Relaxed structures from a DFT study of these cases:
- tetrakis(dimethylamido)hafnium adsorbed on a full inhibitor layer of benzotriazole (bound by benzotriazole + OH* → C6H4N3* + H2O; 2.1 per nm²) on amorphous SiO2 with 4.1 OH per nm²
- the reaction O-H* + Hf(NMe2)4 → O-Hf(NMe2)3* + HNMe2 (Hf(NMe2)4 = tetrakis(dimethylamido)hafnium) at a full inhibitor layer of benzotriazole (bound by benzotriazole + OH* → C6H4N3* + H2O; 2.1 per nm²) on amorphous SiO2 with 4.1 OH per nm²
- the reaction [C6H4N3]* + Hf(NMe2)4 → NMe2* + [C6H4N3]Hf(NMe2)3 (Hf(NMe2)4 = tetrakis(dimethylamido)hafnium) at a full inhibitor layer of benzotriazole (bound by benzotriazole + OH* → C6H4N3* + H2O; 2.1 per nm²) on amorphous SiO2 with 4.1 OH per nm²
- tetrakis(dimethylamido)hafnium adsorbed on a full inhibitor layer of benzotriazole (bound by benzotriazole + OH* → C6H4N3* + H2O; 2.1 per nm²), less one molecule per cell, on amorphous SiO2 with 4.1 OH per nm²
- the reaction [C6H4N3]* + Hf(NMe2)4 → NMe2* + [C6H4N3]Hf(NMe2)3 (Hf(NMe2)4 = tetrakis(dimethylamido)hafnium) at a full inhibitor layer of benzotriazole (bound by benzotriazole + OH* → C6H4N3* + H2O; 2.1 per nm²), less one molecule per cell, on amorphous SiO2 with 4.1 OH per nm²
- the reaction O-H* + Hf(NMe2)4 → O-Hf(NMe2)3* + HNMe2 (Hf(NMe2)4 = tetrakis(dimethylamido)hafnium) at a full inhibitor layer of benzotriazole (bound by benzotriazole + OH* → C6H4N3* + H2O; 2.1 per nm²), less one molecule per cell, on amorphous SiO2 with 4.1 OH per nm²

They can include metastable forms and reference structures, such as a clean host or a free molecule. Learned potentials proposed many of the starting structures, and made any amorphous part.

A slab (C26H45HfN13O57Si29), relaxed in r2SCAN+rVV10 with the first 34 atoms held:
171
Lattice="12.0481 0 0 -0.1842 12.0409 0 0 0 30" pbc="T T F"
H 6.495 8.504 6
H 1.397 2.37 6.221
H 5.891 4.253 6.189
H 11.44 11.547 6.236
O 0.269 11.591 6.618
O 0.771 2.226 6.933
O 8.161 3.645 7.092
H 10.633 4.226 7.212
Si 6.606 3.958 7.436
Si 6.571 8.685 7.449
Si 0.771 0.764 7.654
O 7.192 10.182 7.744
H 2.94 4.14 7.884
Si 9.444 3.98 8.027
O 5.941 2.668 8.148
O 7.549 7.546 8.092
O 5.076 8.57 8.086
O 2.237 0.405 8.21
O 6.488 5.182 8.481
O 9.145 0.083 8.704
O 11.695 0.874 8.784
O 9.067 5.368 8.81
O 3.884 10.753 8.875
O 9.703 2.679 8.951
Si 7.654 6.183 8.968
Si 7.948 10.878 9.001
Si 3.326 0.06 9.346
Si 10.2 1.178 9.301
Si 4.285 9.267 9.312
O 8.806 9.659 9.647
O 2.968 8.441 9.835
O 6.863 11.426 10.101
O 5.329 9.28 10.562
O 2.308 11.819 10.685
Si 3.009 4.298 9.333
O 2.994 5.894 9.486
O 4.465 1.166 9.653
Si 5.361 2.512 9.671
O 4.383 3.751 9.984
O 1.797 3.599 10.152
O 7.296 6.47 10.513
Si 2.846 7.03 10.592
O 6.501 2.59 10.834
O 10.357 1.125 10.896
Si 9.211 9.483 11.211
O 1.414 6.801 11.335
O 11.72 3.335 11.549
O 10.694 10.013 11.502
O 4.133 7.043 11.595
O 8.993 3.201 11.73
Si 1.293 3.324 11.671
O 9.028 7.964 11.714
Si 7.116 11.479 11.712
Si 10.424 2.425 11.871
Si 7.671 7.107 11.936
Si 4.972 8.412 11.924
Si 7.591 2.413 12.03
Si 2.009 0.295 12.137
O 7.984 0.846 12.065
O 8.182 10.346 12.086
O 1.945 1.925 12.195
O 0.335 11.801 12.386
O 6.414 7.968 12.522
O 1.747 4.571 12.647
O 5.88 11.287 12.735
Si 1.229 6.109 12.799
Si 11.415 10.602 12.823
O 3.989 9.264 12.877
O 8.017 5.961 13.011
O 10.653 1.878 13.348
O 2.771 11.643 13.259
O 0.211 9.338 13.386
O 7.115 2.712 13.547
O 11.786 6.038 13.481
O 1.964 7.203 13.766
O 10.346 11.271 13.869
Si 3.387 10.315 13.962
Si 10.346 0.751 14.428
Si 1.173 8.503 14.388
Si 6.02 11.222 14.39
Si 8.534 5.771 14.511
O 8.935 4.26 14.773
Si 7.453 1.888 14.944
O 9.751 6.766 14.936
O 2.29 9.542 14.89
O 7.21 10.272 14.884
O 4.58 10.735 14.941
O 6.417 0.653 14.959
Si 11.339 6.534 14.968
H 7.14 9.309 15.01
O 8.927 1.144 15.065
N 0.599 1.919 15.263
N 11.754 0.95 15.516
H 9.604 4.146 15.528
O 0.135 7.823 15.453
H 3.158 3.087 15.58
N 7.186 6.29 15.562
N 6.922 7.567 15.83
C 1.659 1.573 16.011
C 2.921 2.185 16.133
N 6.334 5.404 16.079
H 6.884 3.678 16.182
N 11.681 5.297 16.217
H 9.036 9.21 16.214
O 7.161 2.74 16.269
N -0.08 12.033 16.361
N 10.812 4.323 16.522
C 5.82 7.518 16.605
C 1.348 0.37 16.705
C 5.439 6.156 16.746
H 10.568 9.957 16.717
C 3.83 1.57 16.958
N 0.738 5.32 16.961
H 4.829 1.98 17.057
C 9.726 9.339 17.053
H 5.393 9.584 17.132
C 5.097 8.548 17.23
H 7.778 11.239 17.2
H 10.131 8.348 17.297
C 11.38 3.66 17.534
C 4.297 5.789 17.477
H 3.993 4.753 17.553
C 2.105 11.804 17.558
H 9.351 11.914 17.622
C 3.512 0.378 17.664
C 0.578 4.287 17.811
H 8.506 5.556 17.883
H 9.97 2.085 18.033
C 3.992 8.168 17.95
C 8.557 11.239 17.974
C 3.589 6.811 18.06
H 1.871 10.888 18.084
N 9.082 9.917 18.223
C 10.925 2.545 18.256
H 4.093 11.98 18.296
H 10.036 6.288 18.409
H 3.393 8.923 18.445
H 2.685 6.59 18.614
C 1.41 3.795 18.836
C 9.084 5.88 18.765
H 0.725 8.492 18.857
H 11.834 9.996 18.944
H 8.136 11.662 18.891
H 2.361 4.255 19.066
C 11.76 2.078 19.238
H 9.319 4.968 19.338
H 6.455 5.987 19.334
C 0.96 2.696 19.523
C 0.171 9.164 19.538
N 8.378 6.851 19.569
H 11.468 1.207 19.814
Hf 9.142 8.737 19.861
H 6.568 9.515 19.986
C 7.16 6.3 20.119
N 11.137 8.473 20.203
H 1.574 2.277 20.31
H 0.901 9.567 20.259
H 0.122 6.627 20.36
H 7.362 5.413 20.741
H 6.65 7.034 20.748
C 11.62 7.352 20.983
C 6.772 9.893 21.001
H 6.515 10.963 20.999
H 10.787 6.816 21.45
N 8.157 9.665 21.367
H 6.071 9.382 21.679
H 0.252 7.675 21.785
C 8.477 10.162 22.681
H 8.306 11.246 22.759
H 9.526 9.97 22.911
H 7.864 9.683 23.46

A slab (C26H45HfN13O57Si29), relaxed in r2SCAN+rVV10 with the first 34 atoms held:
171
Lattice="12.0481 0 0 -0.1842 12.0409 0 0 0 30" pbc="T T F"
H 6.495 8.504 6
H 1.397 2.37 6.221
H 5.891 4.253 6.189
H 11.44 11.547 6.235
O 0.269 11.591 6.618
O 0.771 2.226 6.933
O 8.161 3.645 7.092
H 10.633 4.226 7.212
Si 6.606 3.958 7.436
Si 6.571 8.685 7.449
Si 0.771 0.764 7.654
O 7.192 10.182 7.744
H 2.94 4.14 7.884
Si 9.444 3.98 8.027
O 5.941 2.668 8.148
O 7.549 7.546 8.092
O 5.076 8.57 8.086
O 2.237 0.405 8.21
O 6.488 5.182 8.481
O 9.145 0.083 8.704
O 11.695 0.874 8.784
O 9.067 5.368 8.81
O 3.884 10.753 8.875
O 9.703 2.679 8.951
Si 7.654 6.183 8.968
Si 7.948 10.878 9.001
Si 3.326 0.06 9.346
Si 10.2 1.178 9.301
Si 4.285 9.267 9.312
O 8.806 9.659 9.647
O 2.968 8.441 9.835
O 6.863 11.426 10.101
O 5.329 9.28 10.562
O 2.308 11.819 10.685
Si 3.016 4.29 9.331
O 3.03 5.887 9.459
O 4.477 1.159 9.66
Si 5.368 2.51 9.666
O 4.383 3.737 9.995
O 1.798 3.59 10.143
O 7.326 6.416 10.543
Si 2.864 7.018 10.569
O 6.561 2.621 10.774
O 10.353 1.104 10.908
Si 9.199 9.46 11.209
O 1.422 6.781 11.276
O 10.695 9.966 11.459
O 11.745 3.283 11.594
O 4.144 7.033 11.578
Si 1.318 3.314 11.672
O 8.999 7.95 11.736
Si 7.099 11.485 11.703
O 9.062 3.164 11.827
Si 10.48 2.351 11.949
Si 4.954 8.414 11.919
Si 7.608 2.441 12.001
Si 7.636 7.095 11.968
Si 2.005 0.281 12.14
O 7.944 0.86 12.069
O 8.17 10.346 12.092
O 1.951 1.91 12.201
O 0.327 11.777 12.358
O 6.411 8.025 12.488
O 1.766 4.575 12.618
Si 1.24 6.112 12.748
O 5.845 11.297 12.701
O 3.951 9.27 12.841
Si 11.404 10.578 12.779
O 7.881 6.056 13.193
O 2.768 11.638 13.262
O 10.77 1.791 13.442
O 11.773 6.09 13.355
O 0.187 9.326 13.376
O 7.057 2.828 13.474
O 1.979 7.216 13.697
O 10.239 11.229 13.728
H 4.072 2.617 14.018
Si 3.374 10.298 13.952
H 7.832 10.101 14.207
Si 10.17 0.648 14.408
Si 1.174 8.488 14.353
Si 5.952 11.304 14.355
H 4.447 5.048 14.462
Si 8.334 6.347 14.713
O 8.701 1.135 14.798
Si 7.275 1.921 14.823
H 2.491 2.801 14.783
Si 11.292 6.579 14.828
O 9.776 7.069 14.757
O 6.155 0.778 14.878
O 2.28 9.527 14.876
O 7.226 10.464 14.861
O 4.576 10.698 14.931
C 3.551 2.591 14.992
H 2.909 5.179 15.34
H 3.633 1.568 15.371
C 3.968 4.894 15.444
O 0.184 7.763 15.424
N 5.946 7.451 15.475
N 7.281 7.484 15.547
O 8.427 4.974 15.561
N 0.37 4.315 15.807
N 4.114 3.541 15.922
N 11.424 5.193 15.912
N 11.002 0.43 15.953
H 7.46 3.744 16.041
N -0.079 11.781 15.98
O 7.086 2.836 16.139
H 4.437 5.598 16.136
H 9.067 5.044 16.318
H 3.392 7.909 16.631
C 5.564 8.037 16.621
N 7.808 8.035 16.654
H 1.901 2.161 16.83
C 0.315 3.632 16.968
N 10.306 0.469 17.095
N 10.716 5.155 17.056
C 4.279 8.221 17.166
C 6.729 8.415 17.348
C -0.003 11.358 17.252
C 1.107 2.57 17.436
H 1.887 10.287 17.4
H 4.187 11.528 17.39
H 6.664 11.699 17.52
Hf 5.147 3.139 17.652
C 11.305 4.169 17.76
C 0.991 10.612 17.915
C 10.882 11.806 17.944
H 3.395 0.856 17.959
H 2.79 5.146 17.971
C 4.32 0.296 18.134
N 5.466 1.173 18.058
H 7.564 1.146 18.152
H 8.3 3.321 18.156
C 6.712 0.471 18.252
N 6.553 4.5 18.353
C 4.216 8.771 18.42
H 8.578 5.021 18.583
C 6.636 9.02 18.615
C 0.84 2.115 18.699
C 7.904 4.163 18.73
H 5.184 6.05 18.781
H 3.252 8.895 18.895
C 2.853 4.767 18.995
H 1.437 1.311 19.113
N 3.723 3.616 19.066
C 11.056 3.691 19.059
H 6.868 6.427 19.134
C 5.378 9.174 19.133
H 4.04 11.861 19.126
H 6.764 0.004 19.249
C 6.117 5.627 19.154
H 7.526 9.317 19.155
C 0.767 10.335 19.241
H 1.832 4.531 19.327
C 10.672 11.504 19.301
C 11.866 2.678 19.504
H 3.207 5.592 19.637
H 10.284 4.12 19.681
H 7.982 3.888 19.799
H 1.498 9.764 19.801
H 9.784 11.85 19.816
C 11.645 10.768 19.925
H 5.253 9.612 20.116
H 5.962 5.358 20.213
C 3.755 3.084 20.409
H 4.41 2.21 20.464
H 11.727 2.289 20.505
H 2.749 2.776 20.745
H 11.533 10.505 20.97
H 4.115 3.823 21.145

A slab (C26H45HfN13O57Si29), relaxed in r2SCAN+rVV10 with the first 34 atoms held:
171
Lattice="12.0481 0 0 -0.1842 12.0409 0 0 0 30" pbc="T T F"
H 6.495 8.504 6
H 1.397 2.37 6.221
H 5.891 4.253 6.189
H 11.44 11.547 6.236
O 0.269 11.591 6.618
O 0.771 2.226 6.933
O 8.161 3.645 7.092
H 10.633 4.226 7.212
Si 6.606 3.958 7.436
Si 6.571 8.685 7.449
Si 0.771 0.764 7.654
O 7.192 10.182 7.744
H 2.94 4.14 7.884
Si 9.444 3.98 8.027
O 5.941 2.668 8.148
O 7.549 7.546 8.092
O 5.076 8.57 8.086
O 2.237 0.405 8.21
O 6.488 5.182 8.481
O 9.145 0.083 8.704
O 11.695 0.874 8.784
O 9.067 5.368 8.81
O 3.884 10.753 8.875
O 9.703 2.679 8.951
Si 7.654 6.183 8.968
Si 7.948 10.878 9.001
Si 3.326 0.06 9.346
Si 10.2 1.178 9.301
Si 4.285 9.267 9.312
O 8.806 9.659 9.647
O 2.968 8.441 9.835
O 6.863 11.426 10.101
O 5.329 9.28 10.562
O 2.308 11.819 10.685
Si 3.009 4.296 9.332
O 3.002 5.893 9.474
O 4.471 1.163 9.655
Si 5.366 2.511 9.673
O 4.38 3.744 9.989
O 1.79 3.605 10.15
O 7.296 6.463 10.517
Si 2.851 7.025 10.583
O 6.516 2.601 10.83
O 10.348 1.115 10.902
Si 9.211 9.473 11.206
O 1.416 6.795 11.317
O 10.704 9.986 11.461
O 11.721 3.308 11.569
O 4.139 7.034 11.584
Si 1.295 3.32 11.671
O 9.021 7.956 11.721
Si 7.114 11.469 11.714
O 9.012 3.176 11.793
Si 10.44 2.386 11.913
Si 7.657 7.109 11.94
Si 4.963 8.41 11.918
Si 7.587 2.412 12.043
Si 2.006 0.299 12.136
O 7.963 0.842 12.076
O 8.194 10.348 12.084
O 1.957 1.928 12.195
O 0.327 11.802 12.337
O 6.406 7.98 12.518
O 1.731 4.57 12.647
O 5.879 11.262 12.736
Si 1.221 6.109 12.78
Si 11.429 10.589 12.771
O 3.96 9.256 12.857
O 7.972 5.967 13.036
O 0.251 9.338 13.323
O 2.765 11.641 13.256
O 10.717 1.83 13.392
O 11.759 6.072 13.422
O 7.088 2.725 13.552
O 1.963 7.192 13.751
O 10.347 11.226 13.819
Si 3.371 10.304 13.948
Si 10.287 0.682 14.422
Si 1.175 8.499 14.354
Si 6.004 11.217 14.393
Si 8.508 5.823 14.533
O 8.947 4.319 14.827
O 6.314 0.667 14.947
Si 7.398 1.863 14.933
Si 11.299 6.567 14.904
O 9.717 6.85 14.896
O 2.279 9.537 14.886
O 7.201 10.286 14.907
O 4.57 10.697 14.93
O 8.835 1.056 14.965
H 7.086 9.326 15.035
N 0.702 1.141 15.406
O 0.106 7.845 15.401
N 7.182 6.299 15.631
N 11.502 0.763 15.719
H 9.458 4.252 15.681
N 6.676 7.529 15.725
H 3.486 1.232 15.976
N 11.62 5.294 16.111
O 7.2 2.691 16.283
H 7.018 3.656 16.284
C 1.435 0.653 16.424
N 6.587 5.373 16.383
N 0.818 5.039 16.495
C 5.663 7.398 16.609
C 2.819 0.724 16.662
N 11.358 0.047 16.835
N 10.655 4.656 16.796
H 4.767 9.374 16.797
C 5.61 6.039 17.021
C 4.746 8.339 17.111
H 8.876 10.55 17.093
C 0.379 12.008 17.318
C 0.669 4.164 17.509
C 11.328 3.923 17.698
H 8.381 8.97 17.732
C 3.283 0.094 17.791
H 10.848 8.275 17.806
H 7.276 10.347 17.824
C 4.658 5.585 17.946
C 8.335 10.052 17.907
H 4.346 0.107 18.006
C 3.801 7.868 17.989
H 0.499 8.701 18.002
H 2.68 3.689 18.167
H -0.015 7.023 18.239
C 1.623 3.538 18.329
H 4.656 4.552 18.271
C 3.758 6.513 18.406
C 11.74 8.072 18.408
H 3.057 8.554 18.379
C 0.872 11.382 18.477
H 9.508 0.355 18.724
C 10.854 3.058 18.699
C 2.23 11.458 18.688
H 9.796 2.865 18.818
H 8.278 5.702 18.87
H 2.987 6.213 19.107
H 0.208 10.846 19.148
N 8.878 10.391 19.209
C 1.145 2.715 19.318
H 7.901 0.104 19.429
H 6.481 7.341 19.399
C 11.806 2.478 19.5
C 8.766 11.81 19.468
H 2.661 10.986 19.563
H 9.818 5.827 19.743
C 8.738 5.96 19.838
N 11.49 8.329 19.809
H 1.844 2.204 19.969
N 8.431 7.315 20.235
H 11.497 1.798 20.285
C 7.004 7.551 20.343
H 1.464 8.697 20.322
Hf 9.638 8.935 20.417
H 9.335 0.014 20.463
H 0.936 7.017 20.524
H 8.369 5.228 20.574
C 0.608 8.066 20.618
H 6.803 8.599 20.598
H 6.543 6.925 21.122
H 11.166 10.95 21.595
H 0.399 8.256 21.673
N 9.759 9.571 22.34
C 10.674 10.675 22.54
H 10.165 11.577 22.915
H 11.473 10.423 23.254
H 8.44 8.319 23.364
C 9.112 9.156 23.561
H 8.522 9.971 24.008
H 9.843 8.832 24.318

A slab (C18H21N9O57Si29), relaxed in r2SCAN+rVV10 with the first 34 atoms held:
134
Lattice="12.0481 0 0 -0.1842 12.0409 0 0 0 27.5" pbc="T T F"
H 6.495 8.504 6
H 1.397 2.37 6.221
H 5.891 4.253 6.189
H 11.44 11.547 6.235
O 0.269 11.591 6.618
O 0.771 2.226 6.933
O 8.161 3.645 7.092
H 10.633 4.226 7.212
Si 6.606 3.958 7.436
Si 6.571 8.685 7.449
Si 0.771 0.764 7.654
O 7.192 10.182 7.743
H 2.94 4.14 7.884
Si 9.444 3.98 8.027
O 5.941 2.668 8.148
O 7.549 7.546 8.092
O 5.076 8.57 8.086
O 2.237 0.405 8.21
O 6.488 5.182 8.481
O 9.145 0.083 8.704
O 11.695 0.874 8.784
O 9.067 5.368 8.81
O 3.884 10.753 8.875
O 9.703 2.679 8.951
Si 7.654 6.183 8.968
Si 7.948 10.878 9
Si 3.326 0.06 9.347
Si 10.2 1.178 9.301
Si 4.285 9.267 9.312
O 8.806 9.659 9.647
O 2.968 8.441 9.835
O 6.863 11.426 10.101
O 5.329 9.28 10.562
O 2.308 11.819 10.685
Si 3.005 4.298 9.333
O 2.99 5.893 9.485
O 4.465 1.166 9.654
Si 5.359 2.514 9.669
O 4.378 3.75 9.984
O 1.792 3.601 10.154
O 7.3 6.47 10.514
Si 2.848 7.029 10.592
O 6.504 2.598 10.826
O 10.355 1.123 10.898
Si 9.221 9.486 11.207
O 1.417 6.801 11.34
O 10.707 10.01 11.488
O 11.722 3.327 11.565
O 4.138 7.04 11.591
O 8.997 3.199 11.732
Si 1.296 3.323 11.676
O 9.033 7.968 11.713
Si 7.12 11.476 11.714
Si 10.424 2.417 11.88
Si 7.676 7.113 11.935
Si 4.974 8.41 11.922
Si 7.589 2.421 12.025
Si 2.015 0.296 12.14
O 7.969 0.851 12.07
O 8.199 10.354 12.085
O 1.951 1.926 12.198
O 0.344 11.797 12.396
O 6.417 7.972 12.52
O 1.749 4.57 12.652
O 5.894 11.26 12.743
Si 1.235 6.11 12.804
Si 11.416 10.599 12.816
O 3.984 9.259 12.871
O 8.026 5.972 13.015
O 2.788 11.648 13.255
O 10.645 1.868 13.36
O 0.204 9.333 13.388
O 7.107 2.737 13.536
O 11.794 6.04 13.492
O 1.97 7.207 13.768
O 10.331 11.262 13.848
Si 3.393 10.314 13.956
Si 10.303 0.732 14.424
Si 1.176 8.507 14.388
Si 6.024 11.234 14.4
Si 8.55 5.79 14.513
O 8.95 4.277 14.774
O 6.354 0.688 14.931
Si 7.42 1.898 14.928
O 9.761 6.787 14.946
O 2.288 9.553 14.884
O 7.237 10.342 14.946
O 4.588 10.717 14.939
O 8.876 1.122 15.038
Si 11.348 6.541 14.978
H 7.207 9.375 15.052
N 0.584 1.797 15.302
O 0.148 7.826 15.464
N 11.665 0.905 15.568
H 3.217 2.775 15.633
H 9.579 4.165 15.557
N 7.211 6.308 15.573
N 6.909 7.583 15.81
C 1.595 1.403 16.092
N 6.367 5.41 16.081
C 2.898 1.921 16.219
H 6.884 3.69 16.173
N 11.675 5.295 16.224
O 7.149 2.749 16.256
C 5.783 7.519 16.55
N 11.78 11.997 16.46
N 10.773 4.375 16.593
C 5.435 6.15 16.708
C 1.176 0.256 16.824
N 0.774 5.264 16.898
H 5.267 9.58 17.014
C 3.74 1.274 17.089
C 5.005 8.538 17.125
H 4.764 1.615 17.193
C 4.281 5.762 17.407
H 4.007 4.718 17.488
C 11.369 3.688 17.575
C 1.864 11.662 17.727
C 3.314 0.143 17.839
C 0.611 4.252 17.772
C 3.885 8.138 17.809
C 3.521 6.773 17.941
H 9.93 2.166 18.153
C 10.907 2.596 18.329
H 3.243 8.889 18.253
H 1.545 10.794 18.29
H 2.604 6.535 18.462
H 3.842 11.717 18.51
C 1.472 3.738 18.761
H 2.454 4.155 18.934
C 11.771 2.107 19.275
C 1.008 2.674 19.491
H 11.475 1.255 19.874
H 1.641 2.238 20.253

A slab (C18H21N9O57Si29), relaxed in r2SCAN+rVV10 with the first 34 atoms held:
134
Lattice="12.0481 0 0 -0.1842 12.0409 0 0 0 27.5" pbc="T T F"
H 6.495 8.504 6
H 1.397 2.37 6.221
H 5.891 4.253 6.189
H 11.44 11.547 6.235
O 0.269 11.591 6.618
O 0.771 2.226 6.933
O 8.161 3.645 7.092
H 10.633 4.226 7.212
Si 6.606 3.958 7.436
Si 6.571 8.685 7.449
Si 0.771 0.764 7.654
O 7.192 10.182 7.743
H 2.94 4.14 7.884
Si 9.444 3.98 8.027
O 5.941 2.668 8.148
O 7.549 7.546 8.092
O 5.076 8.57 8.086
O 2.237 0.405 8.21
O 6.488 5.182 8.481
O 9.145 0.083 8.704
O 11.695 0.874 8.784
O 9.067 5.368 8.81
O 3.884 10.753 8.875
O 9.703 2.679 8.951
Si 7.654 6.183 8.968
Si 7.948 10.878 9
Si 3.326 0.06 9.347
Si 10.2 1.178 9.301
Si 4.285 9.267 9.312
O 8.806 9.659 9.647
O 2.968 8.441 9.835
O 6.863 11.426 10.101
O 5.329 9.28 10.562
O 2.308 11.819 10.685
Si 3.013 4.304 9.332
O 3.012 5.899 9.472
O 4.467 1.164 9.654
Si 5.361 2.513 9.671
O 4.383 3.749 9.985
O 1.798 3.621 10.161
O 7.322 6.453 10.524
Si 2.854 7.027 10.585
O 6.501 2.591 10.836
O 10.357 1.122 10.898
Si 9.208 9.481 11.209
O 1.413 6.795 11.309
O 10.688 10.034 11.475
O 11.726 3.323 11.552
O 4.136 7.039 11.59
O 9 3.211 11.71
Si 1.299 3.334 11.679
O 9.027 7.969 11.734
Si 7.112 11.49 11.704
Si 10.424 2.425 11.867
Si 4.975 8.405 11.924
Si 7.602 2.424 12.023
Si 7.673 7.094 11.954
Si 2.025 0.307 12.141
O 7.986 0.852 12.061
O 8.18 10.352 12.099
O 1.965 1.939 12.195
O 0.339 11.832 12.395
O 6.424 7.98 12.505
O 1.716 4.585 12.663
O 5.872 11.304 12.718
Si 1.205 6.13 12.78
Si 11.416 10.623 12.792
O 3.983 9.267 12.861
O 8.007 5.971 13.063
O 0.212 9.36 13.343
O 2.796 11.655 13.254
O 10.613 1.899 13.361
O 11.749 6.101 13.435
O 7.166 2.729 13.55
O 1.945 7.225 13.74
O 10.309 11.27 13.823
Si 3.4 10.314 13.956
H 7.982 10.168 14.315
Si 10.314 0.744 14.414
Si 1.168 8.533 14.36
Si 6.008 11.232 14.372
Si 8.422 5.959 14.615
O 7.183 10.24 14.844
O 6.33 0.678 14.941
Si 7.415 1.861 14.93
Si 11.307 6.606 14.923
O 9.732 6.87 14.928
O 2.278 9.57 14.868
O 4.602 10.693 14.942
O 8.874 1.083 15.038
O 8.707 4.469 15.122
N 0.593 1.822 15.26
N 5.858 6.307 15.296
O 0.118 7.879 15.423
N 11.692 0.907 15.523
N 7.115 6.705 15.53
H 3.216 2.844 15.574
H 9.507 4.364 15.749
C 1.63 1.416 16.008
H 3.095 6.306 15.968
C 2.926 1.957 16.125
N 11.69 5.355 16.138
H 7.458 3.61 16.198
C 5.156 6.951 16.244
O 7.097 2.715 16.256
N 11.849 11.97 16.372
C 3.781 6.918 16.536
N 10.836 4.416 16.566
N 7.304 7.541 16.554
C 1.25 0.236 16.709
N 0.832 5.348 16.727
C 3.797 1.295 16.951
C 6.06 7.731 17.022
H 4.81 1.662 17.058
C 11.514 3.745 17.509
C 0.755 4.338 17.611
C 3.354 7.69 17.587
C 1.975 11.619 17.559
C 3.415 0.123 17.659
H 2.301 7.687 17.845
C 5.597 8.527 18.087
H 1.698 10.71 18.079
H 10.168 2.186 18.211
C 11.142 2.65 18.306
C 4.25 8.491 18.346
H 3.975 11.672 18.275
C 1.705 3.86 18.53
H 2.687 4.311 18.602
H 6.282 9.131 18.669
C 0.041 2.196 19.189
H 3.849 9.083 19.161
C 1.324 2.795 19.305
H 11.86 1.343 19.816
H 2.023 2.378 20.019
